Relaxed structures from a DFT study of these cases:
- the reaction O-H* + MoO2Cl2 → O-MoO2Cl* + HCl at a full inhibitor layer of acetylacetone (enol) (bound by Hacac + OH* → C5H7O2* + H2O; 3.0 per nm²), less one molecule per cell, on hydroxylated monoclinic ZrO2(-111), with 4.5 bridging OH per nm²
- MoO2Cl2 adsorbed on a full inhibitor layer of acetylacetone (enol) (bound by Hacac + OH* → C5H7O2* + H2O; 3.0 per nm²), less one molecule per cell, on hydroxylated monoclinic ZrO2(-111), with 4.5 bridging OH per nm²
- the reaction [C5H7O2]* + MoO2Cl2 → Cl* + [C5H7O2]MoO2Cl* at a full inhibitor layer of acetylacetone (enol) (bound by Hacac + OH* → C5H7O2* + H2O; 3.0 per nm²), less one molecule per cell, on hydroxylated monoclinic ZrO2(-111), with 4.5 bridging OH per nm²
- the reaction O-H* + MoO2Cl2 → O-MoO2Cl* + HCl at a full inhibitor layer of acetylacetone (enol) (bound by Hacac + OH* → C5H7O2* + H2O; 3.0 per nm²) on hydroxylated monoclinic ZrO2(-111), with 4.5 bridging OH per nm²
- the reaction [C5H7O2]* + MoO2Cl2 → Cl* + [C5H7O2]MoO2Cl* at a full inhibitor layer of acetylacetone (enol) (bound by Hacac + OH* → C5H7O2* + H2O; 3.0 per nm²) on hydroxylated monoclinic ZrO2(-111), with 4.5 bridging OH per nm²
- MoO2Cl2 adsorbed on a full inhibitor layer of acetylacetone (enol) (bound by Hacac + OH* → C5H7O2* + H2O; 3.0 per nm²) on hydroxylated monoclinic ZrO2(-111), with 4.5 bridging OH per nm²

They can include metastable forms and reference structures, such as a clean host or a free molecule. Learned potentials proposed many of the starting structures, and made any amorphous part.

A slab (C15Cl2H30MoO83Zr36), relaxed in r2SCAN+rVV10 with the first 45 atoms held:
167
Lattice="11.9703 0 0 -4.9808 11.1149 0 0 0 27.5" pbc="T T F"
H 0.136 2.003 6.001
H 6.455 5.707 6.001
H 0.808 9.414 6
H 7.439 2.711 6.131
H 1.79 6.416 6.131
H -3.862 10.115 6.135
O -0.314 2.757 6.399
O 6.005 6.461 6.4
O 0.357 10.167 6.4
O 7.946 3.331 6.665
O 2.297 7.037 6.664
O -3.355 10.739 6.665
O 10.665 0.424 7.316
O 5.014 4.129 7.315
O -0.636 7.834 7.316
O 4.149 0.677 7.63
O 8.146 0.699 7.563
Zr 9.684 2.355 7.648
O -1.501 4.382 7.631
O 2.496 4.404 7.561
Zr 4.033 6.059 7.648
O -3.155 8.109 7.562
O 4.819 8.087 7.63
Zr -1.617 9.764 7.647
Zr 3.741 2.632 8.046
Zr -1.91 6.337 8.046
Zr 4.411 10.042 8.046
Zr 6.226 0.108 8.101
Zr 0.575 3.813 8.1
Zr 6.894 7.518 8.101
O 1.751 2.014 8.175
O 8.07 5.719 8.178
O 2.42 9.424 8.178
Zr 0.501 0.4 8.405
Zr 6.821 4.106 8.405
Zr 1.17 7.811 8.405
O 5.89 2.14 8.743
O 0.24 5.845 8.743
O 6.559 9.55 8.743
O -0.659 2.231 9.026
O 5.661 5.936 9.027
O 0.01 9.641 9.027
O 8.57 3.07 9.241
O 2.919 6.775 9.241
O -2.731 10.48 9.241
O 3.805 3.017 9.986
O -1.847 6.717 9.978
O 4.476 10.437 9.976
O 6.676 0.203 10.318
O 1.034 3.897 10.315
O 7.348 7.598 10.314
O 0.243 0.317 10.543
O 6.566 4.023 10.547
O 0.909 7.722 10.548
Zr -0.088 5.736 10.84
Zr 6.224 9.446 10.841
Zr 5.549 2.047 10.865
O 4.245 0.465 11.023
O -1.405 4.167 11.016
O 4.916 7.876 11.012
Zr -0.269 2.338 11.168
Zr 6.038 6.046 11.194
Zr 0.389 9.753 11.191
Zr 8.629 3.557 11.265
Zr 2.976 7.271 11.256
Zr -2.671 10.967 11.257
O 9.75 1.733 11.44
O 4.094 5.444 11.429
O -1.56 9.134 11.429
Zr 8.424 0.161 11.551
Zr 2.802 3.852 11.581
Zr -2.874 7.558 11.552
O 2.462 9.291 11.85
O 1.804 1.868 11.859
O 8.107 5.566 11.879
O 7.308 2.003 12.105
O 1.663 5.692 12.085
O -4.001 9.404 12.078
O -1.138 6.575 12.42
O 5.184 10.293 12.422
O 4.554 2.915 12.458
O -0.198 2.854 13.185
O 6.103 6.54 13.222
O 0.449 10.235 13.207
O 3.343 7.381 13.439
O -2.31 11.046 13.442
O 8.985 3.639 13.482
O 8.117 0.076 13.646
O -3.207 7.476 13.649
O 2.452 3.758 13.677
Zr 1.557 1.752 13.997
Zr 7.842 5.481 14.018
Zr 2.196 9.179 13.996
O 0.195 0.209 14.077
O 0.885 7.585 14.075
O 6.59 3.867 14.245
Zr 2.079 5.789 14.222
Zr -3.597 9.48 14.225
Zr 7.7 2.057 14.267
Zr -1.087 7.025 14.357
Zr 5.228 10.744 14.356
Zr 4.565 3.312 14.468
O 5.806 1.455 14.725
Zr -1.237 3.628 14.777
O 0.183 5.229 14.793
O 6.484 8.935 14.774
O 4.092 5.312 14.86
Zr 4.99 7.303 14.871
O -1.557 8.953 14.917
Zr -0.642 10.987 14.868
O 9.702 1.612 14.998
O 3.313 1.763 15.103
O -2.332 5.488 15.066
O 3.986 9.23 15.079
O 1.111 9.898 15.642
O 0.484 2.518 15.674
O 6.715 6.153 15.745
O -3.071 10.623 16.03
O 2.621 6.937 16.063
H 0.966 2.948 16.386
H 7.134 6.632 16.47
O 5.241 3.416 16.646
H 1.319 9.981 16.574
O 7.866 2.783 16.688
H 11.466 0.576 16.769
H 0.129 7.91 16.828
H 3.236 11.021 16.823
O -1.381 3.876 16.972
O 4.397 0.021 17.126
H 0.381 6.18 17.143
O 5.091 7.761 17.059
H 6.592 9.929 17.062
C 2.153 7.388 17.166
C -3.533 11.001 17.161
H 6.734 0.661 17.432
C 0.69 7.187 17.437
C 6.96 10.909 17.378
C 8.472 1.901 17.483
C 7.808 0.572 17.596
Mo 6.38 3.888 17.849
C 10.505 3.23 18.036
C 4.366 8.12 18.024
C 3.687 0.274 18.139
C 2.958 8.034 18.094
C 2.279 0.335 18.176
C 9.59 2.165 18.228
Cl 8.129 5.376 18.368
H 6.698 11.084 18.419
H 0.433 7.363 18.481
H 8.007 0.106 18.56
H 0.509 3.64 18.753
H 9.817 1.462 19.019
O 6.438 2.672 19
Cl 4.901 5.24 18.991
H 2.493 8.358 19.017
H 1.824 0.588 19.124
C -0.511 3.584 19.139
H 6.139 8.446 19.177
C 5.073 8.655 19.243
H 4.923 9.736 19.308
H 5.452 0.247 19.362
C 4.394 0.476 19.453
H -0.775 4.583 19.496
H 4.298 1.516 19.772
H -0.556 2.89 19.976
H 4.667 8.212 20.152
H -1.041 10.968 20.225

A slab (C15Cl2H30MoO83Zr36), relaxed in r2SCAN+rVV10 with the first 45 atoms held:
167
Lattice="11.9703 0 0 -4.9808 11.1149 0 0 0 27.5" pbc="T T F"
H 0.136 2.003 6.001
H 6.455 5.707 6.001
H 0.808 9.414 6
H 7.439 2.711 6.131
H 1.79 6.416 6.131
H -3.862 10.115 6.135
O -0.314 2.757 6.399
O 6.005 6.461 6.4
O 0.357 10.167 6.4
O 7.946 3.331 6.665
O 2.297 7.037 6.664
O -3.355 10.739 6.665
O 10.665 0.424 7.316
O 5.014 4.129 7.315
O -0.636 7.834 7.316
O 4.149 0.677 7.63
O 8.146 0.699 7.563
Zr 9.684 2.355 7.648
O -1.501 4.382 7.631
O 2.496 4.404 7.561
Zr 4.033 6.059 7.648
O -3.155 8.109 7.562
O 4.819 8.087 7.63
Zr -1.617 9.764 7.647
Zr 3.741 2.632 8.046
Zr -1.91 6.337 8.046
Zr 4.411 10.042 8.046
Zr 6.226 0.108 8.101
Zr 0.575 3.813 8.1
Zr 6.894 7.518 8.101
O 1.751 2.014 8.175
O 8.07 5.719 8.178
O 2.42 9.424 8.178
Zr 0.501 0.4 8.405
Zr 6.821 4.106 8.405
Zr 1.17 7.811 8.405
O 5.89 2.14 8.743
O 0.24 5.845 8.743
O 6.559 9.55 8.743
O -0.659 2.231 9.026
O 5.661 5.936 9.027
O 0.01 9.641 9.027
O 8.57 3.07 9.241
O 2.919 6.775 9.241
O -2.731 10.48 9.241
O 3.806 3.02 9.985
O -1.846 6.717 9.976
O 4.474 10.439 9.978
O 6.677 0.197 10.317
O 1.033 3.896 10.313
O 7.347 7.599 10.311
O 0.244 0.318 10.544
O 6.564 4.021 10.545
O 0.911 7.725 10.547
Zr -0.089 5.735 10.841
Zr 6.22 9.448 10.841
Zr 5.557 2.043 10.861
O 4.247 0.467 11.025
O -1.404 4.165 11.026
O 4.913 7.875 11.009
Zr -0.268 2.338 11.176
Zr 6.041 6.042 11.175
Zr 0.391 9.753 11.189
Zr 8.627 3.546 11.268
Zr 2.974 7.267 11.257
Zr -2.671 10.97 11.256
O 9.753 1.728 11.44
O 4.095 5.445 11.429
O -1.56 9.139 11.429
Zr -2.874 7.563 11.548
Zr 8.422 0.164 11.561
Zr 2.794 3.858 11.575
O 1.811 1.871 11.859
O 8.114 5.561 11.872
O 2.464 9.289 11.858
O 7.307 1.998 12.098
O 1.659 5.694 12.085
O -3.999 9.407 12.076
O -1.133 6.59 12.415
O 5.177 10.281 12.427
O 4.551 2.919 12.454
O -0.187 2.85 13.187
O 6.111 6.549 13.195
O 0.449 10.234 13.208
O 8.983 3.627 13.495
O 3.336 7.372 13.454
O -2.298 11.057 13.452
O -3.203 7.482 13.638
O 8.116 0.074 13.667
O 2.461 3.765 13.676
Zr 1.556 1.76 14.001
Zr 7.857 5.474 14.009
Zr 2.204 9.183 13.999
O 0.209 0.203 14.057
O 0.893 7.591 14.107
Zr 2.074 5.784 14.244
Zr -3.585 9.485 14.226
Zr 7.719 2.057 14.319
O 6.584 3.876 14.251
Zr 4.575 3.312 14.436
Zr -1.089 7.028 14.352
Zr 5.24 10.735 14.362
O 5.784 1.471 14.717
Zr -1.239 3.625 14.795
O 0.158 5.222 14.755
Zr 5.035 7.302 14.82
O 6.495 8.945 14.806
O 9.782 1.577 14.944
O 4.105 5.324 14.87
O -1.565 8.963 14.928
Zr -0.631 11.002 14.858
O 3.314 1.78 15.122
O -2.337 5.503 15.069
O 3.989 9.192 15.103
O 1.121 9.919 15.643
O 0.499 2.535 15.683
O 6.774 6.257 15.678
O -3.138 10.615 16.06
O 2.371 6.697 16.2
H 0.98 2.987 16.381
H 7.194 6.72 16.406
O 7.951 2.633 16.462
H 1.336 9.986 16.574
H 11.432 0.674 16.763
O 5.222 3.629 16.754
H -0.042 8.018 16.835
O -1.454 3.856 16.96
O 4.873 7.461 17.079
H 6.493 10.027 17.059
H 3.149 10.997 17.06
O -0.644 11.076 17.137
H 0.05 6.277 17.212
C 1.92 7.316 17.211
C -3.597 11.026 17.175
H 6.606 0.707 17.429
C 6.89 10.994 17.381
C 8.346 1.942 17.46
C 0.442 7.264 17.473
C 7.658 0.636 17.705
C 4.178 8.003 17.986
C 10.379 3.251 18.058
C 2.772 8.02 18.066
C 3.632 0.209 18.155
C 2.23 0.34 18.192
C 9.375 2.314 18.33
Mo 5.713 4.175 18.276
H 11.593 0.068 18.417
H 0.193 7.506 18.507
Cl 7.541 5.476 18.559
H 7.763 0.304 18.738
H 0.405 3.093 18.779
H 2.333 8.505 18.93
H 6.001 8.547 18.978
H 1.783 0.605 19.142
C -0.546 3.527 19.106
C 4.928 8.627 19.139
O 6.083 2.806 19.166
H -0.395 4.604 19.189
H 4.653 9.679 19.244
H 5.4 0.488 19.35
H 9.461 1.754 19.252
Cl 3.901 5.026 19.293
C 4.347 0.265 19.482
H -0.728 10.4 19.961
H -0.804 3.114 20.08
H 4.663 8.128 20.074
H 3.896 0.999 20.151

A slab (C15H30O81Zr36), relaxed in r2SCAN+rVV10 with the first 45 atoms held:
162
Lattice="11.9703 0 0 -4.9808 11.1149 0 0 0 27.5" pbc="T T F"
H 0.136 2.003 6.001
H 6.455 5.707 6.001
H 0.808 9.414 6
H 7.439 2.711 6.131
H 1.79 6.416 6.131
H -3.862 10.115 6.135
O -0.314 2.757 6.399
O 6.005 6.461 6.4
O 0.357 10.167 6.4
O 7.946 3.331 6.665
O 2.297 7.037 6.664
O -3.355 10.739 6.665
O 10.665 0.424 7.316
O 5.014 4.129 7.315
O -0.636 7.834 7.316
O 4.149 0.677 7.63
O 8.146 0.699 7.563
Zr 9.684 2.355 7.648
O -1.501 4.382 7.631
O 2.496 4.404 7.561
Zr 4.033 6.059 7.648
O -3.155 8.109 7.562
O 4.819 8.087 7.63
Zr -1.617 9.764 7.647
Zr 3.741 2.632 8.046
Zr -1.91 6.337 8.046
Zr 4.411 10.042 8.046
Zr 6.226 0.108 8.101
Zr 0.575 3.813 8.1
Zr 6.894 7.518 8.101
O 1.751 2.014 8.175
O 8.07 5.719 8.178
O 2.42 9.424 8.178
Zr 0.501 0.4 8.405
Zr 6.821 4.106 8.405
Zr 1.17 7.811 8.405
O 5.89 2.14 8.743
O 0.24 5.845 8.743
O 6.559 9.55 8.743
O -0.659 2.231 9.026
O 5.661 5.936 9.027
O 0.01 9.641 9.027
O 8.57 3.07 9.241
O 2.919 6.775 9.241
O -2.731 10.48 9.241
O 3.804 3.013 9.981
O -1.852 6.713 9.978
O 4.469 10.429 9.981
O 6.679 0.191 10.316
O 1.026 3.896 10.308
O 7.346 7.597 10.316
O 0.243 0.315 10.543
O 6.565 4.021 10.543
O 0.912 7.726 10.544
Zr 5.564 2.035 10.849
Zr -0.094 5.737 10.841
Zr 6.221 9.448 10.845
O 4.251 0.468 11.043
O -1.407 4.165 11.039
O 4.919 7.874 11.034
Zr -0.273 2.334 11.169
Zr 6.044 6.042 11.184
Zr 0.393 9.746 11.191
Zr 8.622 3.543 11.272
Zr 2.974 7.263 11.262
Zr -2.672 10.964 11.258
O 9.746 1.727 11.43
O 4.093 5.446 11.423
O -1.562 9.138 11.422
Zr 8.421 0.162 11.568
Zr 2.781 3.868 11.556
Zr -2.876 7.562 11.557
O 1.811 1.867 11.854
O 8.11 5.554 11.886
O 2.471 9.278 11.869
O 7.299 1.996 12.101
O 1.657 5.7 12.078
O -4.001 9.409 12.086
O 4.565 2.953 12.425
O -1.127 6.6 12.414
O 5.189 10.303 12.427
O -0.197 2.823 13.181
O 6.108 6.509 13.218
O 0.449 10.204 13.206
O 8.952 3.612 13.503
O 3.345 7.35 13.481
O -2.311 11.051 13.462
O 2.457 3.768 13.645
O -3.205 7.475 13.639
O 8.107 0.061 13.671
Zr 1.542 1.761 13.992
Zr 7.851 5.463 14.035
Zr 2.2 9.17 14.011
O 0.223 0.192 14.14
O 0.9 7.577 14.125
Zr 7.719 2.035 14.348
Zr 2.081 5.767 14.262
Zr -3.582 9.47 14.254
Zr 4.571 3.3 14.376
O 6.592 3.857 14.401
Zr -1.086 7.021 14.354
Zr 5.234 10.722 14.369
O 5.747 1.462 14.643
O 0.157 5.201 14.741
Zr -1.244 3.613 14.788
O 6.465 8.937 14.758
Zr -0.628 11.005 14.846
O 9.783 1.57 14.934
O 4.114 5.271 14.924
Zr 5.046 7.3 14.85
O -1.557 8.956 14.915
O 3.298 1.806 15.106
O -2.325 5.488 15.056
O 3.975 9.192 15.129
O 0.496 2.549 15.686
O 6.837 6.348 15.676
O 1.102 9.912 15.66
O -3.112 10.523 16.14
O 2.309 6.607 16.229
H 1.009 2.989 16.368
O 7.823 2.306 16.514
H 6.854 6.091 16.599
H 1.394 10.083 16.555
H 11.414 0.643 16.848
O -1.652 3.747 16.905
H -0.049 7.999 16.86
O 4.342 0.202 17.055
O 4.816 7.416 17.064
H -0.045 6.244 17.192
H 6.57 10.002 17.157
C -3.57 11.097 17.176
C 1.867 7.203 17.257
H 3.09 10.771 17.386
C 0.384 7.206 17.488
C 6.934 10.989 17.453
C 8.245 1.749 17.571
H 6.535 0.475 17.739
C 3.627 0.83 17.895
C 7.6 0.455 17.975
C 2.235 0.73 18.023
C 10.246 3.179 18.029
C 4.134 7.884 18.018
C 2.732 7.843 18.146
H 4.978 2.428 18.261
C 9.284 2.226 18.381
H 11.676 0.071 18.497
H 0.121 7.434 18.521
H 0.319 3.36 18.605
C 4.367 1.735 18.845
H 1.769 1.241 18.855
H 7.755 0.223 19.029
C -0.668 3.559 19.031
H 2.303 8.299 19.03
H 4.87 9.641 18.97
H 5.943 8.244 19.111
C 4.901 8.559 19.129
H -0.724 4.635 19.211
H 9.413 1.739 19.339
H 5.053 1.148 19.461
H 3.699 2.298 19.494
H -0.768 3.03 19.978
H 4.46 8.358 20.106

A slab (C15H30O81Zr36), relaxed in r2SCAN+rVV10 with the first 45 atoms held:
162
Lattice="11.9703 0 0 -4.9808 11.1149 0 0 0 27.5" pbc="T T F"
H 0.136 2.003 6.001
H 6.455 5.707 6.001
H 0.808 9.414 6
H 7.439 2.711 6.131
H 1.79 6.416 6.131
H -3.862 10.115 6.135
O -0.314 2.757 6.399
O 6.005 6.461 6.4
O 0.357 10.167 6.4
O 7.946 3.331 6.665
O 2.297 7.037 6.664
O -3.355 10.739 6.665
O 10.665 0.424 7.316
O 5.014 4.129 7.315
O -0.636 7.834 7.316
O 4.149 0.677 7.63
O 8.146 0.699 7.563
Zr 9.684 2.355 7.648
O -1.501 4.382 7.631
O 2.496 4.404 7.561
Zr 4.033 6.059 7.648
O -3.155 8.109 7.562
O 4.819 8.087 7.63
Zr -1.617 9.764 7.647
Zr 3.741 2.632 8.046
Zr -1.91 6.337 8.046
Zr 4.411 10.042 8.046
Zr 6.226 0.108 8.101
Zr 0.575 3.813 8.1
Zr 6.894 7.518 8.101
O 1.751 2.014 8.175
O 8.07 5.719 8.178
O 2.42 9.424 8.178
Zr 0.501 0.4 8.405
Zr 6.821 4.106 8.405
Zr 1.17 7.811 8.405
O 5.89 2.14 8.743
O 0.24 5.845 8.743
O 6.559 9.55 8.743
O -0.659 2.231 9.026
O 5.661 5.936 9.027
O 0.01 9.641 9.027
O 8.57 3.07 9.241
O 2.919 6.775 9.241
O -2.731 10.48 9.241
O 3.806 3.023 9.977
O -1.844 6.728 9.977
O 4.476 10.433 9.977
O 6.679 0.193 10.313
O 1.028 3.898 10.313
O 7.348 7.603 10.313
O 0.243 0.318 10.547
O 6.563 4.023 10.547
O 0.912 7.728 10.547
Zr 5.558 2.037 10.842
Zr -0.092 5.741 10.841
Zr 6.228 9.447 10.842
O 4.245 0.464 11.011
O -1.405 4.169 11.011
O 4.915 7.874 11.011
Zr -0.279 2.342 11.191
Zr 6.04 6.047 11.191
Zr 0.39 9.752 11.192
Zr 8.627 3.563 11.263
Zr 2.977 7.268 11.263
Zr -2.673 10.973 11.263
O 9.747 1.732 11.441
O 4.097 5.437 11.441
O -1.554 9.142 11.441
Zr 8.428 0.156 11.554
Zr 2.777 3.861 11.554
Zr -2.873 7.566 11.554
O 1.796 1.874 11.865
O 8.115 5.579 11.865
O 2.465 9.284 11.865
O 7.306 1.996 12.084
O 1.655 5.701 12.085
O -3.995 9.406 12.085
O 4.517 2.878 12.421
O -1.133 6.583 12.421
O 5.188 10.288 12.421
O -0.206 2.86 13.213
O 6.114 6.566 13.213
O 0.463 10.269 13.213
O 9.002 3.651 13.456
O 3.352 7.356 13.455
O -2.298 11.061 13.455
O 8.115 0.073 13.651
O 2.464 3.778 13.652
O -3.186 7.483 13.651
Zr 1.548 1.774 14.008
Zr 7.868 5.478 14.007
Zr 2.218 9.183 14.008
O 0.223 0.199 14.087
O 6.543 3.903 14.085
O 0.893 7.608 14.087
Zr 7.722 2.078 14.245
Zr 2.072 5.783 14.245
Zr -3.578 9.488 14.244
Zr 4.574 3.321 14.359
Zr -1.076 7.025 14.359
Zr 5.244 10.731 14.359
O 5.83 1.536 14.803
O 0.18 5.241 14.805
O 6.501 8.947 14.806
O 9.766 1.567 14.931
Zr -1.289 3.594 14.857
O 4.115 5.271 14.931
Zr 5.031 7.299 14.858
O -1.537 8.975 14.932
Zr -0.62 11.004 14.859
O 3.334 1.792 15.094
O -2.317 5.496 15.092
O 4.005 9.201 15.092
O 0.484 2.539 15.671
O 6.804 6.244 15.669
O 1.155 9.949 15.668
O 8.209 3.192 16.095
O 2.569 6.904 16.093
O -3.078 10.613 16.091
H 0.823 2.862 16.509
H 7.138 6.561 16.511
H 1.485 10.263 16.513
H 11.468 0.668 16.827
H 5.804 4.375 16.822
H 0.161 8.073 16.823
O 4.409 0.133 17.097
H 5.901 2.618 17.111
O -1.256 3.85 17.096
H 0.268 6.319 17.126
O 5.075 7.554 17.096
H 6.59 10.027 17.119
C 7.758 3.67 17.187
C 2.12 7.38 17.187
C -3.527 11.084 17.188
C 6.28 3.594 17.43
C 0.643 7.298 17.435
C 6.967 11.004 17.435
C 2.301 0.537 18.139
C 3.706 0.53 18.068
C 8.603 4.246 18.134
C 10.008 4.259 18.058
C 2.965 7.957 18.133
C 4.371 7.962 18.06
H 11.693 0.069 18.478
H 6.022 3.774 18.473
H 0.39 7.485 18.478
H 5.489 1.207 19.048
H 8.154 4.622 19.045
H 2.517 8.332 19.044
H 1.853 0.904 19.053
H -0.148 4.758 19.088
H 6.18 8.52 19.068
C 4.461 0.96 19.303
C -1.219 4.765 19.273
C 5.117 8.444 19.282
H -1.54 5.779 19.52
H 4.737 9.413 19.613
H 3.982 1.807 19.794
H 4.474 0.132 20.018
H -1.443 4.138 20.139
H 4.968 7.741 20.106

A slab (C15H30O81Zr36), relaxed in r2SCAN+rVV10 with the first 45 atoms held:
162
Lattice="11.9703 0 0 -4.9808 11.1149 0 0 0 27.5" pbc="T T F"
H 0.136 2.003 6.001
H 6.455 5.707 6.001
H 0.808 9.414 6
H 7.439 2.711 6.131
H 1.79 6.416 6.131
H -3.862 10.115 6.135
O -0.314 2.757 6.399
O 6.005 6.461 6.4
O 0.357 10.167 6.4
O 7.946 3.331 6.665
O 2.297 7.037 6.664
O -3.355 10.739 6.665
O 10.665 0.424 7.316
O 5.014 4.129 7.315
O -0.636 7.834 7.316
O 4.149 0.677 7.63
O 8.146 0.699 7.563
Zr 9.684 2.355 7.648
O -1.501 4.382 7.631
O 2.496 4.404 7.561
Zr 4.033 6.059 7.648
O -3.155 8.109 7.562
O 4.819 8.087 7.63
Zr -1.617 9.764 7.647
Zr 3.741 2.632 8.046
Zr -1.91 6.337 8.046
Zr 4.411 10.042 8.046
Zr 6.226 0.108 8.101
Zr 0.575 3.813 8.1
Zr 6.894 7.518 8.101
O 1.751 2.014 8.175
O 8.07 5.719 8.178
O 2.42 9.424 8.178
Zr 0.501 0.4 8.405
Zr 6.821 4.106 8.405
Zr 1.17 7.811 8.405
O 5.89 2.14 8.743
O 0.24 5.845 8.743
O 6.559 9.55 8.743
O -0.659 2.231 9.026
O 5.661 5.936 9.027
O 0.01 9.641 9.027
O 8.57 3.07 9.241
O 2.919 6.775 9.241
O -2.731 10.48 9.241
O 3.805 3.012 9.981
O -1.85 6.715 9.978
O 4.47 10.434 9.98
O 6.679 0.193 10.314
O 1.027 3.897 10.307
O 7.346 7.597 10.315
O 0.243 0.316 10.542
O 6.564 4.02 10.544
O 0.912 7.725 10.545
Zr 5.565 2.034 10.849
Zr -0.095 5.736 10.841
Zr 6.221 9.448 10.844
O 4.25 0.467 11.039
O -1.408 4.164 11.029
O 4.919 7.874 11.028
Zr -0.274 2.335 11.167
Zr 6.042 6.042 11.186
Zr 0.393 9.746 11.192
Zr 8.622 3.544 11.271
Zr 2.975 7.268 11.259
Zr -2.671 10.964 11.257
O 9.748 1.729 11.435
O 4.092 5.445 11.421
O -1.56 9.136 11.426
Zr 8.422 0.163 11.567
Zr 2.783 3.865 11.554
Zr -2.876 7.561 11.555
O 1.81 1.867 11.852
O 8.108 5.556 11.884
O 2.471 9.283 11.865
O 7.301 1.995 12.102
O 1.659 5.697 12.079
O -3.999 9.409 12.083
O 4.564 2.946 12.427
O -1.13 6.586 12.415
O 5.188 10.302 12.424
O -0.189 2.847 13.178
O 6.101 6.507 13.223
O 0.451 10.211 13.206
O 8.954 3.615 13.501
O 3.354 7.358 13.465
O -2.309 11.052 13.461
O 2.459 3.767 13.645
O -3.201 7.477 13.636
O 8.111 0.063 13.673
Zr 1.545 1.762 13.991
Zr 7.852 5.465 14.032
Zr 2.205 9.169 14.009
O 0.221 0.2 14.124
O 0.896 7.582 14.083
Zr 2.086 5.774 14.243
Zr -3.587 9.47 14.246
Zr 7.721 2.039 14.346
Zr 4.572 3.296 14.378
O 6.591 3.854 14.39
Zr -1.081 7.029 14.352
Zr 5.235 10.725 14.365
O 5.749 1.461 14.656
O 6.463 8.939 14.747
Zr -1.24 3.615 14.787
O 0.187 5.219 14.797
Zr -0.629 11.002 14.845
O 9.792 1.582 14.928
O 4.108 5.268 14.928
Zr 5.032 7.299 14.862
O -1.555 8.956 14.917
O -2.312 5.487 15.043
O 3.299 1.802 15.11
O 3.982 9.198 15.126
O 0.498 2.545 15.692
O 6.842 6.343 15.665
O 1.103 9.903 15.66
O 2.462 6.805 16.138
O -3.136 10.515 16.133
H 1.021 3.03 16.334
O 7.831 2.31 16.512
H 1.416 10.115 16.54
H 6.912 6.182 16.607
H 11.397 0.626 16.83
O -1.658 3.751 16.904
H 0.057 7.999 16.873
O 4.323 0.165 17.069
O 4.965 7.485 17.096
H 6.53 9.981 17.128
H 0.148 6.242 17.151
C 2.014 7.285 17.226
C -3.597 11.058 17.183
H 3.112 10.768 17.416
C 6.9 10.963 17.438
C 0.535 7.212 17.475
C 8.249 1.751 17.569
H 6.54 0.473 17.711
C 7.598 0.46 17.974
C 3.609 0.712 17.963
C 10.264 3.161 18.018
C 2.213 0.634 18.072
C 4.27 7.899 18.064
C 2.865 7.868 18.165
C 9.296 2.219 18.377
H 11.626 0.039 18.48
H 5.022 2.202 18.549
H 0.28 7.391 18.519
H 0.351 3.22 18.553
H 1.751 1.096 18.934
H 7.722 0.248 19.037
C 4.356 1.478 19.026
C -0.611 3.496 18.995
H 2.427 8.249 19.079
H 6.096 8.38 19.082
H -0.591 4.576 19.155
H 9.431 1.721 19.329
C 5.024 8.453 19.251
H 4.756 9.502 19.408
H 4.988 0.789 19.592
H 3.689 1.994 19.715
H -0.724 2.987 19.952
H 4.757 7.912 20.162
